Relaxed structures from a DFT study of SiClCH3 adsorbed on Si-terminated Mo3Si(110)

They can include metastable forms and reference structures, such as a clean host or a free molecule. Learned potentials proposed many of the starting structures, and made any amorphous part.

A slab (CClH3Mo48Si25), relaxed in rev-vdW-DF2 with the first 32 atoms held:
78
Lattice="11.9807 0 0 -3.9936 11.2955 0 0 0 25" pbc="T T F"
Si 5.99 0 6
Si 9.984 1.412 6
Si 1.997 2.824 6
Si 5.99 4.236 6
Si -1.997 5.648 6
Si 1.997 7.06 6
Si 5.99 8.472 6
Si -1.997 9.884 6
Mo 0.499 0.706 6.865
Mo 3.494 0.706 6.865
Mo -0.499 3.53 6.865
Mo 8.486 3.53 6.865
Mo 4.493 6.354 6.865
Mo 7.488 6.354 6.865
Mo 0.499 9.178 6.865
Mo 3.494 9.178 6.865
Mo 7.987 0.706 7.729
Mo 5.99 2.118 7.729
Mo 3.994 3.53 7.729
Mo 1.997 4.942 7.729
Mo 0 6.354 7.729
Mo -1.997 7.766 7.729
Mo 7.987 9.178 7.729
Mo 5.99 10.589 7.729
Mo 1.498 2.118 8.594
Mo 10.483 2.118 8.594
Mo 6.489 4.942 8.594
Mo 9.485 4.942 8.594
Mo 2.496 7.766 8.594
Mo 5.491 7.766 8.594
Mo -1.498 10.589 8.594
Mo 1.498 10.589 8.594
Si 0.012 0.012 9.439
Si 3.978 1.401 9.442
Si 7.993 2.831 9.431
Si -0.015 4.227 9.437
Si 4.001 5.655 9.434
Si 7.99 7.042 9.441
Si -0.005 8.465 9.444
Si 3.983 9.874 9.428
Mo 9.422 0.617 10.318
Mo 6.544 0.788 10.318
Mo 5.427 3.441 10.318
Mo 2.526 3.626 10.321
Mo 1.432 6.282 10.295
Mo -2.537 9.086 10.316
Mo 6.553 9.264 10.312
Mo -1.424 6.418 10.373
Mo 9.974 3.511 11.142
Mo 7.961 4.915 11.143
Mo 4.001 7.777 11.142
Mo 1.998 0.712 11.165
Mo -0.008 2.11 11.167
Mo 5.987 6.352 11.152
Mo 1.993 9.178 11.159
Mo -0.004 10.588 11.168
Mo 4.433 2.055 12.108
Mo 7.528 2.182 12.107
Mo 3.557 5.014 12.084
Mo 8.417 7.7 12.08
Mo 4.441 10.522 12.096
Mo 7.522 10.648 12.113
Mo 0.435 4.853 12.2
Mo -0.382 7.907 12.196
Si 1.996 6.966 12.639
Si 6.031 0.067 12.686
Si 9.934 1.351 12.689
Si 2.03 2.9 12.712
Si 5.938 4.168 12.69
Si 9.907 5.674 12.711
Si 6.03 8.534 12.683
Si -2.07 9.825 12.685
Si -0.379 5.546 14.402
Cl -0.237 7.705 14.869
H -1.175 3.768 15.897
C -0.891 4.819 16.058
H -1.737 5.361 16.501
H -0.042 4.848 16.759

A slab (CClH3Mo48Si25), relaxed in rev-vdW-DF2 with the first 32 atoms held:
78
Lattice="11.9807 0 0 -3.9936 11.2955 0 0 0 25" pbc="T T F"
Si 5.99 0 6
Si 9.984 1.412 6
Si 1.997 2.824 6
Si 5.99 4.236 6
Si -1.997 5.648 6
Si 1.997 7.06 6
Si 5.99 8.472 6
Si -1.997 9.884 6
Mo 0.499 0.706 6.865
Mo 3.494 0.706 6.865
Mo -0.499 3.53 6.865
Mo 8.486 3.53 6.865
Mo 4.493 6.354 6.865
Mo 7.488 6.354 6.865
Mo 0.499 9.178 6.865
Mo 3.494 9.178 6.865
Mo 7.987 0.706 7.729
Mo 5.99 2.118 7.729
Mo 3.994 3.53 7.729
Mo 1.997 4.942 7.729
Mo 0 6.354 7.729
Mo -1.997 7.766 7.729
Mo 7.987 9.178 7.729
Mo 5.99 10.589 7.729
Mo 1.498 2.118 8.594
Mo 10.483 2.118 8.594
Mo 6.489 4.942 8.594
Mo 9.485 4.942 8.594
Mo 2.496 7.766 8.594
Mo 5.491 7.766 8.594
Mo -1.498 10.589 8.594
Mo 1.498 10.589 8.594
Si -0.002 0.01 9.444
Si 3.988 1.397 9.44
Si 8.001 2.829 9.435
Si -0.001 4.226 9.428
Si 4.001 5.658 9.428
Si 7.976 7.054 9.438
Si 0.006 8.49 9.44
Si 3.998 9.88 9.429
Mo 6.562 0.77 10.317
Mo 5.432 3.437 10.32
Mo 2.557 3.612 10.318
Mo 1.437 6.27 10.316
Mo -1.436 6.444 10.313
Mo -2.576 9.112 10.323
Mo 6.543 9.272 10.328
Mo 9.442 0.614 10.356
Mo 9.996 3.566 11.13
Mo 5.982 6.343 11.145
Mo 3.989 7.761 11.149
Mo 1.999 0.709 11.17
Mo 0.015 2.127 11.157
Mo 7.985 4.948 11.152
Mo 1.998 9.179 11.163
Mo 0.005 10.595 11.161
Mo 4.453 2.049 12.118
Mo 7.526 2.213 12.062
Mo 0.455 4.881 12.104
Mo 3.542 5.008 12.101
Mo 8.424 7.689 12.096
Mo -0.457 7.824 12.11
Mo 4.418 10.427 12.197
Mo 7.569 10.69 12.192
Si 6.043 0.066 12.705
Si 9.96 1.491 12.679
Si 2.049 2.89 12.691
Si 5.942 4.177 12.69
Si -1.954 5.72 12.684
Si 1.952 6.996 12.686
Si 6.035 8.491 12.679
Si -2.026 9.805 12.685
Si 5.27 11.272 14.349
Cl 7.371 10.728 14.873
H 7.621 1.038 15.845
C 8.602 0.569 16.007
H 9.284 1.292 16.474
H 4.481 11.005 16.682

A slab (CClH3Mo48Si25), relaxed in rev-vdW-DF2 with the first 32 atoms held:
78
Lattice="11.9807 0 0 -3.9936 11.2955 0 0 0 25" pbc="T T F"
Si 5.99 0 6
Si 9.984 1.412 6
Si 1.997 2.824 6
Si 5.99 4.236 6
Si -1.997 5.648 6
Si 1.997 7.06 6
Si 5.99 8.472 6
Si -1.997 9.884 6
Mo 0.499 0.706 6.865
Mo 3.494 0.706 6.865
Mo -0.499 3.53 6.865
Mo 8.486 3.53 6.865
Mo 4.493 6.354 6.865
Mo 7.488 6.354 6.865
Mo 0.499 9.178 6.865
Mo 3.494 9.178 6.865
Mo 7.987 0.706 7.729
Mo 5.99 2.118 7.729
Mo 3.994 3.53 7.729
Mo 1.997 4.942 7.729
Mo 0 6.354 7.729
Mo -1.997 7.766 7.729
Mo 7.987 9.178 7.729
Mo 5.99 10.589 7.729
Mo 1.498 2.118 8.594
Mo 10.483 2.118 8.594
Mo 6.489 4.942 8.594
Mo 9.485 4.942 8.594
Mo 2.496 7.766 8.594
Mo 5.491 7.766 8.594
Mo -1.498 10.589 8.594
Mo 1.498 10.589 8.594
Si 3.981 1.395 9.435
Si 7.992 2.841 9.434
Si -0.001 4.227 9.44
Si 3.996 5.649 9.438
Si 7.979 7.051 9.43
Si 0.009 8.479 9.435
Si 3.985 9.868 9.433
Si 7.985 11.293 9.446
Mo 9.418 0.635 10.306
Mo 6.55 0.795 10.311
Mo 5.42 3.448 10.304
Mo 2.561 3.606 10.327
Mo 1.461 6.267 10.343
Mo -1.441 6.44 10.313
Mo -2.553 9.09 10.312
Mo 6.526 9.241 10.37
Mo 5.99 6.324 11.121
Mo 1.995 9.206 11.13
Mo 1.993 0.704 11.16
Mo 0 2.114 11.16
Mo 9.984 3.526 11.156
Mo 7.996 4.941 11.151
Mo 3.985 7.751 11.161
Mo -0.01 10.589 11.155
Mo 4.45 2.048 12.091
Mo 7.539 2.174 12.106
Mo 0.431 4.844 12.085
Mo 8.443 7.695 12.095
Mo -0.484 7.838 12.104
Mo 4.454 10.547 12.072
Mo 7.546 10.679 12.086
Mo 3.579 5.025 12.152
Si 6.03 0.07 12.677
Si 9.941 1.35 12.691
Si 2.053 2.895 12.697
Si 5.979 4.141 12.654
Si -1.953 5.709 12.687
Si 1.864 7.02 12.701
Si -2.053 9.821 12.693
Si 6.071 8.502 12.794
Si 4.024 7.722 13.767
Cl 4.2 5.76 14.76
H 3.373 9.828 14.924
C 3.511 8.783 15.244
H 2.575 8.416 15.688
H 4.31 8.749 15.999

A slab (CClH3Mo48Si25), relaxed in rev-vdW-DF2 with the first 32 atoms held:
78
Lattice="11.9807 0 0 -3.9936 11.2955 0 0 0 25" pbc="T T F"
Si 5.99 0 6
Si 9.984 1.412 6
Si 1.997 2.824 6
Si 5.99 4.236 6
Si -1.997 5.648 6
Si 1.997 7.06 6
Si 5.99 8.472 6
Si -1.997 9.884 6
Mo 0.499 0.706 6.865
Mo 3.494 0.706 6.865
Mo -0.499 3.53 6.865
Mo 8.486 3.53 6.865
Mo 4.493 6.354 6.865
Mo 7.488 6.354 6.865
Mo 0.499 9.178 6.865
Mo 3.494 9.178 6.865
Mo 7.987 0.706 7.729
Mo 5.99 2.118 7.729
Mo 3.994 3.53 7.729
Mo 1.997 4.942 7.729
Mo 0 6.354 7.729
Mo -1.997 7.766 7.729
Mo 7.987 9.178 7.729
Mo 5.99 10.589 7.729
Mo 1.498 2.118 8.594
Mo 10.483 2.118 8.594
Mo 6.489 4.942 8.594
Mo 9.485 4.942 8.594
Mo 2.496 7.766 8.594
Mo 5.491 7.766 8.594
Mo -1.498 10.589 8.594
Mo 1.498 10.589 8.594
Si 3.984 1.397 9.437
Si 8.001 2.835 9.439
Si -0.011 4.228 9.431
Si 3.999 5.653 9.438
Si 7.978 7.042 9.442
Si 0.007 8.485 9.438
Si 3.98 9.867 9.44
Si 0.011 0.013 9.454
Mo 9.436 0.606 10.316
Mo 6.55 0.789 10.313
Mo 5.446 3.442 10.316
Mo 2.55 3.602 10.349
Mo 1.435 6.275 10.315
Mo -1.441 6.441 10.315
Mo -2.57 9.101 10.316
Mo 6.538 9.239 10.281
Mo -0.011 2.137 11.13
Mo 2.001 0.706 11.163
Mo 9.978 3.539 11.161
Mo 7.986 4.948 11.166
Mo 5.983 6.349 11.167
Mo 3.992 7.758 11.166
Mo 1.997 9.175 11.164
Mo -0.002 10.586 11.15
Mo 4.473 2.063 12.094
Mo 7.531 2.178 12.113
Mo 0.457 4.893 12.098
Mo 3.559 5.027 12.095
Mo 8.453 7.729 12.106
Mo -0.456 7.833 12.107
Mo 4.449 10.515 12.093
Mo 7.576 10.72 12.137
Si 6.036 0.059 12.685
Si 9.924 1.341 12.682
Si 2.047 2.895 12.741
Si 5.952 4.171 12.698
Si -1.951 5.721 12.689
Si 1.949 6.998 12.694
Si 6.055 8.555 12.669
Si -2.023 9.808 12.74
Si 0.775 0.924 13.755
H -0.543 2.679 14.961
Cl -1.647 11.039 14.955
C 0.158 1.892 15.273
H 0.998 2.344 15.818
H -0.36 1.183 15.938

A slab (CClH3Mo48Si25), relaxed in rev-vdW-DF2 with the first 32 atoms held:
78
Lattice="11.9807 0 0 -3.9936 11.2955 0 0 0 25" pbc="T T F"
Si 5.99 0 6
Si 9.984 1.412 6
Si 1.997 2.824 6
Si 5.99 4.236 6
Si -1.997 5.648 6
Si 1.997 7.06 6
Si 5.99 8.472 6
Si -1.997 9.884 6
Mo 0.499 0.706 6.865
Mo 3.494 0.706 6.865
Mo -0.499 3.53 6.865
Mo 8.486 3.53 6.865
Mo 4.493 6.354 6.865
Mo 7.488 6.354 6.865
Mo 0.499 9.178 6.865
Mo 3.494 9.178 6.865
Mo 7.987 0.706 7.729
Mo 5.99 2.118 7.729
Mo 3.994 3.53 7.729
Mo 1.997 4.942 7.729
Mo 0 6.354 7.729
Mo -1.997 7.766 7.729
Mo 7.987 9.178 7.729
Mo 5.99 10.589 7.729
Mo 1.498 2.118 8.594
Mo 10.483 2.118 8.594
Mo 6.489 4.942 8.594
Mo 9.485 4.942 8.594
Mo 2.496 7.766 8.594
Mo 5.491 7.766 8.594
Mo -1.498 10.589 8.594
Mo 1.498 10.589 8.594
Si 0 0.001 9.441
Si 3.983 1.397 9.434
Si 7.995 2.838 9.435
Si -0.013 4.227 9.441
Si 3.997 5.659 9.432
Si 7.985 7.053 9.435
Si 0.012 8.483 9.438
Si 3.991 9.867 9.445
Mo 9.418 0.624 10.313
Mo 6.55 0.79 10.317
Mo 5.426 3.438 10.318
Mo 2.554 3.616 10.318
Mo 1.435 6.269 10.32
Mo -1.46 6.445 10.319
Mo -2.541 9.097 10.3
Mo 6.556 9.225 10.357
Mo 5.978 6.334 11.129
Mo 2.003 0.71 11.159
Mo 0.002 2.127 11.157
Mo 9.982 3.534 11.164
Mo 7.979 4.934 11.155
Mo 3.985 7.749 11.159
Mo 2.001 9.181 11.162
Mo 0.001 10.595 11.161
Mo 7.573 10.705 12.048
Mo 4.449 2.058 12.106
Mo 7.53 2.183 12.109
Mo 0.446 4.886 12.113
Mo 3.539 5.005 12.11
Mo -0.447 7.844 12.086
Mo 4.45 10.542 12.108
Mo 8.399 7.633 12.176
Si 6.038 0.065 12.689
Si 9.941 1.35 12.688
Si 2.041 2.895 12.686
Si 5.948 4.186 12.688
Si -1.96 5.721 12.706
Si 1.947 6.999 12.689
Si 5.973 8.526 12.747
Si -2.061 9.79 12.681
Si 7.603 7.863 14.495
H 7.926 10.161 15.404
Cl 6.893 6.175 15.544
C 7.763 9.165 15.84
H 8.627 8.918 16.478
H 6.864 9.183 16.471
